Relaxed structures: P4/mmm TiAlN2(001) [rock salt (100)] on P63/mmc Re(10-10)

11 cells of TiAlN2(001) on 8 of Re(10-10), with [130] along [1-21-6]; the film is strained by +4.7% and −0.5% in the plane and −1.0% along its normal. The learned potential PET-MAD placed the film on the substrate, for up to three pairs of terminations. DFT then relaxed up to 6 Å on each side of the interface, with the rest of the substrate held and the rest of the film rigid, and the same atoms of each slab alone.

The interface (33 Al, 66 N, 80 Re and 33 Ti atoms), relaxed in r2SCAN+rVV10:
212
Lattice="2.751 8.8955 0 -11.0039 0 0 0 0 35.84" pbc="T T F"
Re -8.252 3.332 6.557
Re -5.501 3.332 6.557
Re -2.75 3.332 6.557
Re 0.001 3.332 6.557
Re -8.252 7.78 6.557
Re -5.501 7.78 6.557
Re -2.75 7.78 6.557
Re 0.001 7.78 6.557
Re -9.63 1.11 7.2
Re -6.879 1.11 7.2
Re -4.128 1.11 7.2
Re -1.377 1.11 7.2
Re -6.879 5.558 7.2
Re -4.128 5.558 7.2
Re -1.377 5.558 7.2
Re 1.374 5.558 7.2
Re -9.629 3.332 8.78
Re -6.878 3.332 8.78
Re -4.127 3.332 8.78
Re -1.376 3.332 8.78
Re -6.878 7.78 8.78
Re -4.127 7.78 8.78
Re -1.376 7.78 8.78
Re 1.375 7.78 8.78
Re -8.253 1.11 9.592
Re -5.502 1.11 9.592
Re -2.751 1.11 9.592
Re 0 1.11 9.592
Re -8.253 5.558 9.592
Re -5.502 5.558 9.592
Re -2.751 5.558 9.592
Re 0 5.558 9.592
Re -8.253 3.336 11.2
Re -5.502 3.336 11.2
Re -2.751 3.336 11.2
Re 0 3.336 11.2
Re -8.253 7.784 11.2
Re -5.502 7.784 11.2
Re -2.751 7.784 11.2
Re 0 7.784 11.2
Re -6.87 1.11 11.943
Re -6.885 5.56 11.943
Re -9.653 1.12 11.973
Re -4.11 1.103 12.006
Re -1.385 1.107 12.019
Re -4.101 5.55 11.973
Re -1.366 5.563 12.019
Re 1.359 5.567 12.006
Re -6.877 3.335 13.533
Re -9.662 3.305 13.615
Re -1.375 3.335 13.605
Re -4.093 3.365 13.616
Re -6.926 7.768 13.574
Re -4.078 7.798 13.573
Re -1.352 7.777 13.61
Re 1.352 7.79 13.61
Re -8.269 1.089 14.215
Re -5.486 5.58 14.214
Re -5.461 1.132 14.331
Re -8.294 5.538 14.331
Re -0.052 1.081 14.425
Re -2.698 5.589 14.423
Re -2.762 1.193 14.504
Re 0.012 5.476 14.504
Re -5.501 7.782 15.842
Re -8.233 3.275 15.864
Re -5.521 3.395 15.865
Re 0 7.783 15.943
Re -8.235 7.691 15.999
Re -2.768 7.875 15.999
Re -0.068 3.289 16.062
Re -2.683 3.381 16.063
Re -6.963 1.116 16.464
Re -6.791 5.554 16.465
Re -9.634 1.052 16.626
Re -4.118 5.618 16.621
Re -1.456 0.808 16.864
Re -4.242 1.379 16.858
Re 1.492 5.29 16.858
Re -1.293 5.862 16.866
Ti -5.504 7.78 18.535
Ti -9.03 2.91 18.654
Ti -4.727 3.758 18.653
Ti 1.221 7.046 18.725
Ti -1.223 8.516 18.725
Ti -10.744 0.489 18.877
Ti -6.433 1.319 18.875
Ti -2.27 2.174 18.898
Ti -0.483 4.493 18.898
Ti -7.322 5.348 18.876
Ti -3.014 6.178 18.875
N -1.85 0.149 19.018
N -8.65 0.897 18.987
N -4.372 1.701 19.006
N -9.385 4.966 19.006
N -5.109 5.77 18.991
N -0.904 6.518 19.018
N -6.879 3.333 19.135
N -7.631 7.392 19.14
N -3.374 8.171 19.139
N -0.111 2.559 19.193
N -2.643 4.109 19.192
Al -1.885 0.096 20.988
Al -8.623 0.9 20.952
Al -4.374 1.698 20.975
Al -6.878 3.333 21.012
Al -9.383 4.97 20.976
Al -5.133 5.768 20.954
Al -0.868 6.572 20.987
N 1.213 6.98 21.047
Al -7.577 7.395 21.02
Al -3.428 8.167 21.019
N -1.216 8.582 21.047
N -10.74 0.519 21.099
N -6.514 1.296 21.086
N -2.301 2.077 21.093
Al -0.051 2.544 21.066
N -8.994 2.934 21.07
N -4.763 3.732 21.07
Al -2.702 4.123 21.066
N -0.453 4.59 21.093
N -7.245 5.37 21.086
N -3.017 6.149 21.099
N -5.503 7.782 21.088
Ti -10.749 0.501 23.095
Ti -6.504 1.306 23.094
N -4.384 1.712 23.143
Ti -2.266 2.105 23.091
N -0.123 2.532 23.138
Ti -8.985 2.93 23.094
N -6.879 3.333 23.143
Ti -4.772 3.737 23.094
N -2.63 4.135 23.138
Ti -0.487 4.562 23.091
N -9.374 4.955 23.143
Ti -7.254 5.361 23.094
N -5.13 5.759 23.15
Ti -3.008 6.166 23.095
Ti 1.24 6.979 23.088
N -7.631 7.378 23.142
Ti -5.503 7.782 23.1
N -3.376 8.184 23.142
Ti -1.243 8.584 23.089
N -1.873 0.097 23.151
N -8.628 0.909 23.151
N -0.88 6.57 23.151
Al -1.877 0.099 25.183
N -10.755 0.503 25.183
Al -8.629 0.907 25.183
N -6.503 1.312 25.183
Al -4.378 1.716 25.183
N -2.252 2.12 25.183
Al -0.126 2.525 25.183
N -9.004 2.929 25.183
Al -6.878 3.334 25.183
N -4.753 3.738 25.183
Al -2.627 4.142 25.183
N -0.501 4.547 25.183
Al -9.379 4.951 25.183
N -7.254 5.355 25.183
Al -5.128 5.76 25.183
N -3.002 6.164 25.183
Al -0.876 6.568 25.183
N 1.249 6.973 25.183
Al -7.629 7.377 25.183
N -5.503 7.781 25.183
Al -3.377 8.186 25.183
N -1.252 8.59 25.183
N -1.878 0.099 27.231
Ti -10.755 0.503 27.243
N -8.63 0.907 27.231
Ti -6.503 1.312 27.243
N -4.378 1.716 27.231
Ti -2.252 2.121 27.243
N -0.127 2.525 27.231
Ti -9.004 2.929 27.243
N -6.879 3.333 27.231
Ti -4.753 3.738 27.243
N -2.628 4.142 27.231
Ti -0.501 4.547 27.243
N -9.38 4.951 27.231
Ti -7.254 5.356 27.243
N -5.129 5.76 27.231
Ti -3.002 6.164 27.243
N -0.877 6.568 27.231
Ti 1.249 6.973 27.243
N -7.63 7.377 27.231
Ti -5.503 7.782 27.243
N -3.378 8.186 27.231
Ti -1.252 8.59 27.243
Al -1.873 0.103 29.281
Al -8.625 0.912 29.281
Al -4.374 1.72 29.281
Al -0.122 2.529 29.281
Al -6.875 3.338 29.281
Al -2.623 4.146 29.281
Al -9.376 4.955 29.281
Al -5.124 5.764 29.281
Al -0.872 6.572 29.281
Al -7.625 7.381 29.281
Al -3.373 8.19 29.281
N -10.762 0.504 29.369
N -6.511 1.313 29.369
N -2.259 2.121 29.369
N -9.011 2.93 29.369
N -4.76 3.739 29.369
N -0.508 4.547 29.369
N -7.261 5.356 29.369
N -3.009 6.165 29.369
N 1.242 6.973 29.369
N -5.51 7.782 29.369
N -1.259 8.591 29.369

The strained slab of P4/mmm TiAlN2(001) [rock salt (100)] alone (33 Al, 66 N and 33 Ti atoms), relaxed in r2SCAN+rVV10:
132
Lattice="2.751 8.8955 0 -11.0039 0 0 0 0 24" pbc="T T F"
N -1.872 0.096 6.8
Ti -10.751 0.5 6.836
N -8.625 0.904 6.8
Ti -6.498 1.309 6.836
N -4.373 1.713 6.8
Ti -2.248 2.117 6.836
N -0.122 2.522 6.8
Ti -9 2.926 6.836
N -6.874 3.33 6.8
Ti -4.748 3.735 6.836
N -2.622 4.139 6.8
Ti -0.497 4.543 6.836
N -9.375 4.948 6.801
Ti -7.249 5.352 6.836
N -5.123 5.756 6.8
Ti -2.998 6.161 6.836
N -0.872 6.565 6.801
Ti 1.254 6.969 6.836
N -7.624 7.374 6.8
Ti -5.499 7.778 6.836
N -3.373 8.182 6.8
Ti -1.246 8.587 6.836
N -10.751 0.5 8.837
N -6.499 1.309 8.837
N -2.248 2.117 8.837
N -9 2.926 8.837
N -4.748 3.735 8.837
N -0.497 4.543 8.837
N -7.25 5.352 8.837
N -2.998 6.161 8.837
N 1.254 6.969 8.837
N -5.499 7.778 8.837
N -1.247 8.586 8.837
Al -1.872 0.096 8.853
Al -8.624 0.904 8.853
Al -4.372 1.713 8.853
Al -0.121 2.522 8.853
Al -6.873 3.33 8.853
Al -2.622 4.139 8.853
Al -9.374 4.948 8.853
Al -5.123 5.757 8.853
Al -0.871 6.565 8.853
Al -7.624 7.374 8.853
Al -3.372 8.183 8.853
N -1.872 0.096 10.907
Ti -10.751 0.5 10.91
N -8.625 0.904 10.906
Ti -6.499 1.308 10.91
N -4.373 1.713 10.907
Ti -2.247 2.117 10.91
N -0.121 2.522 10.906
Ti -9 2.926 10.91
N -6.874 3.33 10.906
Ti -4.748 3.735 10.91
N -2.623 4.139 10.906
Ti -0.497 4.543 10.91
N -9.375 4.948 10.906
Ti -7.249 5.352 10.91
N -5.123 5.756 10.906
Ti -2.998 6.161 10.91
N -0.872 6.565 10.906
Ti 1.254 6.969 10.91
N -7.624 7.374 10.906
Ti -5.499 7.778 10.91
N -3.373 8.182 10.906
Ti -1.247 8.587 10.91
Al -1.872 0.095 12.975
N -10.75 0.5 12.975
Al -8.624 0.904 12.975
N -6.499 1.308 12.975
Al -4.373 1.713 12.975
N -2.247 2.117 12.975
Al -0.121 2.522 12.975
N -9 2.926 12.975
Al -6.874 3.33 12.975
N -4.748 3.735 12.975
Al -2.622 4.139 12.975
N -0.497 4.543 12.975
Al -9.375 4.948 12.975
N -7.249 5.352 12.975
Al -5.123 5.756 12.975
N -2.997 6.161 12.975
Al -0.872 6.565 12.975
N 1.254 6.969 12.975
Al -7.624 7.374 12.975
N -5.498 7.778 12.975
Al -3.373 8.182 12.975
N -1.247 8.587 12.975
N -1.873 0.095 15.023
Ti -10.75 0.5 15.034
N -8.625 0.904 15.023
Ti -6.499 1.309 15.034
N -4.374 1.713 15.023
Ti -2.247 2.117 15.034
N -0.122 2.522 15.023
Ti -9 2.926 15.034
N -6.875 3.33 15.023
Ti -4.748 3.735 15.034
N -2.623 4.139 15.023
Ti -0.497 4.543 15.034
N -9.376 4.948 15.023
Ti -7.249 5.352 15.034
N -5.124 5.756 15.023
Ti -2.998 6.161 15.034
N -0.873 6.565 15.023
Ti 1.254 6.969 15.034
N -7.625 7.374 15.023
Ti -5.498 7.778 15.034
N -3.373 8.182 15.023
Ti -1.247 8.587 15.034
Al -1.868 0.1 17.073
Al -8.62 0.908 17.073
Al -4.369 1.717 17.073
Al -0.117 2.526 17.073
Al -6.87 3.334 17.073
Al -2.618 4.143 17.073
Al -9.371 4.952 17.073
Al -5.119 5.76 17.073
Al -0.868 6.569 17.073
Al -7.62 7.378 17.073
Al -3.369 8.186 17.073
N -10.757 0.501 17.16
N -6.506 1.309 17.16
N -2.254 2.118 17.16
N -9.007 2.927 17.16
N -4.755 3.735 17.16
N -0.504 4.544 17.16
N -7.256 5.353 17.16
N -3.005 6.161 17.16
N 1.247 6.97 17.16
N -5.505 7.779 17.16
N -1.254 8.587 17.16

The interface (33 Al, 66 N, 80 Re and 33 Ti atoms), relaxed in r2SCAN+rVV10:
212
Lattice="2.751 8.8955 0 -11.0039 0 0 0 0 35.84" pbc="T T F"
Re -8.252 3.332 6.551
Re -5.501 3.332 6.551
Re -2.75 3.332 6.551
Re 0.001 3.332 6.551
Re -8.252 7.78 6.551
Re -5.501 7.78 6.551
Re -2.75 7.78 6.551
Re 0.001 7.78 6.551
Re -9.63 1.11 7.194
Re -6.879 1.11 7.194
Re -4.128 1.11 7.194
Re -1.377 1.11 7.194
Re -6.879 5.558 7.194
Re -4.128 5.558 7.194
Re -1.377 5.558 7.194
Re 1.374 5.558 7.194
Re -9.629 3.332 8.774
Re -6.878 3.332 8.774
Re -4.127 3.332 8.774
Re -1.376 3.332 8.774
Re -6.878 7.78 8.774
Re -4.127 7.78 8.774
Re -1.376 7.78 8.774
Re 1.375 7.78 8.774
Re -8.253 1.11 9.586
Re -5.502 1.11 9.586
Re -2.751 1.11 9.586
Re 0 1.11 9.586
Re -8.253 5.558 9.586
Re -5.502 5.558 9.586
Re -2.751 5.558 9.586
Re 0 5.558 9.586
Re -8.253 3.336 11.194
Re -5.502 3.336 11.194
Re -2.751 3.336 11.194
Re 0 3.336 11.194
Re -8.253 7.784 11.194
Re -5.502 7.784 11.194
Re -2.751 7.784 11.194
Re 0 7.784 11.194
Re -4.115 1.11 11.948
Re -9.633 1.114 12.012
Re -6.89 1.121 11.967
Re -1.364 1.104 12.004
Re -6.887 5.564 12.009
Re -4.138 5.56 11.953
Re -1.359 5.551 11.976
Re 1.386 5.554 12.018
Re -4.125 3.335 13.535
Re -4.138 7.774 13.544
Re -1.357 7.809 13.549
Re -9.628 3.342 13.608
Re -6.902 3.327 13.59
Re -1.343 3.341 13.576
Re -6.899 7.794 13.596
Re 1.394 7.77 13.596
Re -5.519 1.114 14.256
Re -2.717 5.583 14.27
Re -8.265 1.123 14.408
Re -2.73 1.138 14.36
Re -5.527 5.541 14.363
Re 0.017 5.55 14.418
Re 0.009 1.113 14.484
Re -8.263 5.548 14.504
Re -2.779 3.417 15.85
Re -5.542 3.284 15.89
Re -5.475 7.719 15.853
Re -2.755 7.78 15.877
Re -0.029 7.825 15.873
Re -8.286 3.305 15.996
Re 0.004 3.392 15.981
Re -8.249 7.779 15.996
Re -6.803 1.056 16.645
Re -4.132 1.135 16.554
Re -4.102 5.57 16.574
Re -1.427 5.647 16.725
Re -9.603 1.059 16.793
Re -1.446 1.205 16.825
Re 1.371 5.59 16.833
Re -6.793 5.466 16.923
Al -6.469 7.663 18.279
Al 1.035 8.021 18.275
Al -2.504 3.712 18.441
Al -6.079 3.011 18.629
Al -2.663 7.881 18.588
Al 0.226 2.237 18.801
N -2.13 5.628 19.049
N -9.757 0.458 19.053
N -5.782 0.914 19.112
Al -3.629 1.301 19.133
N -1.683 2.002 19.089
Al -8.57 4.505 19.073
N -6.59 5 19.104
Al -4.696 5.468 19.083
N 1.688 6.438 19.081
Al -7.786 0.785 19.163
N -4.215 3.349 19.219
Al -0.208 5.882 19.166
N -4.717 7.509 19.184
N -0.673 8.165 19.191
N -7.904 2.702 19.286
N 0.498 4.057 19.251
Ti -10.067 0.16 20.989
Ti 2.029 6.671 21.001
Ti -1.54 1.764 21.084
Ti -6.545 5.027 21.089
Ti -2.305 5.755 21.056
Ti -4.774 7.449 21.127
Ti -0.543 8.187 21.12
Ti -5.737 0.956 21.155
N -3.654 1.341 21.206
Ti -8.202 2.607 21.157
Ti -4.065 3.38 21.173
Ti 0.175 4.101 21.166
N -4.419 5.417 21.169
N -0.172 6.157 21.236
N -7.874 0.583 21.25
N 0.581 2.144 21.318
N -8.627 4.618 21.28
N -6.918 7.058 21.288
N -2.652 7.803 21.319
N 1.603 8.638 21.267
N -6.128 2.987 21.407
N -1.913 3.774 21.377
Al -0.129 6.2 23.236
Al 1.606 8.629 23.246
N -10.014 0.154 23.284
Al -7.926 0.551 23.253
N -5.75 0.94 23.303
Al -3.634 1.338 23.267
N -1.559 1.738 23.296
Al 0.601 2.143 23.272
N -8.267 2.576 23.316
Al -6.146 2.986 23.31
N -4.026 3.386 23.312
Al -1.934 3.784 23.296
N 0.253 4.188 23.307
Al -8.654 4.619 23.25
N -6.508 5.033 23.297
Al -4.415 5.422 23.262
N -2.302 5.8 23.289
N 1.958 6.616 23.273
Al -6.914 7.039 23.251
N -4.782 7.429 23.295
Al -2.647 7.809 23.27
N -0.52 8.217 23.292
Ti -10.028 0.146 25.355
N -7.902 0.55 25.355
Ti -5.776 0.954 25.355
N -3.65 1.359 25.355
Ti -1.525 1.763 25.355
N 0.601 2.167 25.355
Ti -8.277 2.572 25.355
N -6.151 2.976 25.355
Ti -4.026 3.381 25.355
N -1.9 3.785 25.355
Ti 0.226 4.189 25.355
N -8.652 4.593 25.355
Ti -6.526 4.998 25.355
N -4.401 5.402 25.355
Ti -2.275 5.806 25.355
N -0.149 6.211 25.355
Ti 1.977 6.615 25.355
N -6.902 7.019 25.355
Ti -4.776 7.424 25.355
N -2.65 7.828 25.355
Ti -0.524 8.233 25.355
N 1.601 8.637 25.355
N -10.031 0.148 27.411
Al -7.896 0.553 27.411
N -5.779 0.956 27.411
Al -3.644 1.362 27.411
N -1.528 1.765 27.411
Al 0.607 2.171 27.411
N -8.28 2.574 27.411
Al -6.145 2.979 27.411
N -4.029 3.382 27.411
Al -1.894 3.788 27.411
N 0.223 4.191 27.411
Al -8.646 4.597 27.411
N -6.529 5 27.411
Al -4.395 5.405 27.411
N -2.278 5.809 27.411
Al -0.143 6.214 27.411
N 1.974 6.617 27.411
Al -6.896 7.023 27.411
N -4.779 7.426 27.411
Al -2.644 7.832 27.411
N -0.527 8.235 27.411
Al 1.607 8.64 27.411
Ti -10.027 0.147 29.398
N -7.901 0.552 29.433
Ti -5.776 0.956 29.398
N -3.65 1.361 29.433
Ti -1.524 1.765 29.398
N 0.602 2.17 29.433
Ti -8.277 2.573 29.398
N -6.15 2.978 29.433
Ti -4.025 3.382 29.398
N -1.899 3.787 29.433
Ti 0.226 4.191 29.398
N -8.651 4.596 29.433
Ti -6.526 4.999 29.398
N -4.4 5.404 29.433
Ti -2.275 5.808 29.398
N -0.148 6.213 29.433
Ti 1.977 6.617 29.398
N -6.901 7.022 29.433
Ti -4.776 7.425 29.398
N -2.649 7.831 29.433
Ti -0.524 8.234 29.398
N 1.602 8.639 29.433

The strained slab of P4/mmm TiAlN2(001) [rock salt (100)] alone (33 Al, 66 N and 33 Ti atoms), relaxed in r2SCAN+rVV10:
132
Lattice="2.751 8.8955 0 -11.0039 0 0 0 0 24" pbc="T T F"
N -9.66 0.267 6.772
N -5.777 1.014 6.844
N -1.803 1.653 6.8
N -8.155 2.759 6.814
N -4.103 3.427 6.845
N 0.088 4.061 6.812
N -6.493 5.164 6.813
N -2.263 5.758 6.848
N 1.724 6.599 6.783
N -4.61 7.429 6.838
N -0.682 8.192 6.841
Al -7.734 0.624 6.949
Al -10.068 2.26 6.911
Al -1.875 3.694 6.929
Al -8.443 4.776 6.929
Al -0.22 6.102 6.929
Al -6.547 7.182 6.928
Al 1.217 8.568 6.905
Al -3.754 1.392 6.951
Al -6.116 3.062 6.952
Al -4.289 5.412 6.965
Al -2.621 7.807 6.964
Ti -9.998 0.189 8.887
Ti -1.526 1.744 8.905
N 0.633 2.182 8.921
Ti 0.234 4.177 8.934
N -8.634 4.652 8.949
Ti 1.966 6.658 8.909
N -6.869 7.082 8.922
N 1.597 8.647 8.899
N -7.853 0.601 8.991
Ti -5.763 0.994 9.003
N -3.667 1.372 9.002
Ti -8.216 2.645 8.985
N -6.13 3.036 8.985
Ti -4.034 3.401 8.983
N -1.902 3.766 8.973
Ti -6.494 5.073 8.977
N -4.374 5.431 8.994
Ti -2.26 5.794 8.987
N -0.159 6.201 8.984
Ti -4.704 7.465 9.007
N -2.637 7.842 9.004
Ti -0.574 8.224 8.995
N -10.013 0.176 11.008
Al -7.888 0.587 11.035
Al -3.633 1.381 11.039
N -1.506 1.767 11.017
Al 0.614 2.183 11.018
N -8.256 2.615 11.04
Al -6.136 3.017 11.048
N -4.016 3.405 11.046
Al -1.879 3.785 11.029
N 0.244 4.196 11.026
Al -8.641 4.637 11.026
N -6.513 5.047 11.04
Al -4.38 5.427 11.048
N -2.26 5.815 11.047
Al -0.135 6.218 11.03
N 1.992 6.652 11.015
Al -6.893 7.067 11.024
N -0.515 8.246 11.047
Al 1.618 8.659 11.021
N -5.764 0.986 11.051
N -4.756 7.455 11.051
Al -2.632 7.849 11.055
Ti -10.013 0.171 13.103
N -7.887 0.575 13.103
Ti -5.762 0.979 13.103
N -3.636 1.384 13.103
Ti -1.51 1.788 13.103
N 0.616 2.192 13.103
Ti -8.262 2.597 13.103
N -6.137 3.001 13.103
Ti -4.011 3.405 13.103
N -1.885 3.81 13.103
Ti 0.24 4.214 13.103
N -8.638 4.618 13.103
Ti -6.512 5.023 13.103
N -4.386 5.427 13.103
Ti -2.26 5.831 13.103
N -0.135 6.236 13.103
Ti 1.991 6.64 13.103
N -6.887 7.044 13.103
Ti -4.761 7.449 13.103
N -2.636 7.853 13.103
Ti -0.51 8.258 13.103
N 1.616 8.662 13.103
N -10.016 0.173 15.159
Al -7.881 0.578 15.16
N -5.765 0.981 15.159
Al -3.63 1.387 15.16
N -1.513 1.79 15.159
Al 0.622 2.196 15.16
N -8.266 2.599 15.159
Al -6.131 3.004 15.16
N -4.014 3.407 15.159
Al -1.879 3.813 15.16
N 0.237 4.216 15.159
Al -8.632 4.622 15.16
N -6.515 5.025 15.159
Al -4.38 5.43 15.16
N -2.264 5.833 15.159
Al -0.129 6.239 15.16
N 1.988 6.642 15.159
Al -6.881 7.048 15.16
N -4.764 7.451 15.159
Al -2.63 7.856 15.16
N -0.513 8.259 15.159
Al 1.622 8.665 15.16
Ti -10.013 0.172 17.146
Ti -5.761 0.981 17.146
Ti -1.51 1.79 17.146
Ti -8.262 2.598 17.146
Ti -4.011 3.407 17.146
Ti 0.241 4.216 17.146
Ti -6.512 5.024 17.146
Ti -2.26 5.833 17.146
Ti 1.991 6.642 17.146
Ti -4.761 7.45 17.146
Ti -0.509 8.259 17.146
N -7.887 0.577 17.181
N -3.635 1.386 17.181
N 0.617 2.195 17.181
N -6.136 3.003 17.181
N -1.884 3.812 17.181
N -8.637 4.621 17.181
N -4.385 5.429 17.181
N -0.134 6.238 17.181
N -6.886 7.047 17.181
N -2.635 7.855 17.181
N 1.617 8.664 17.181
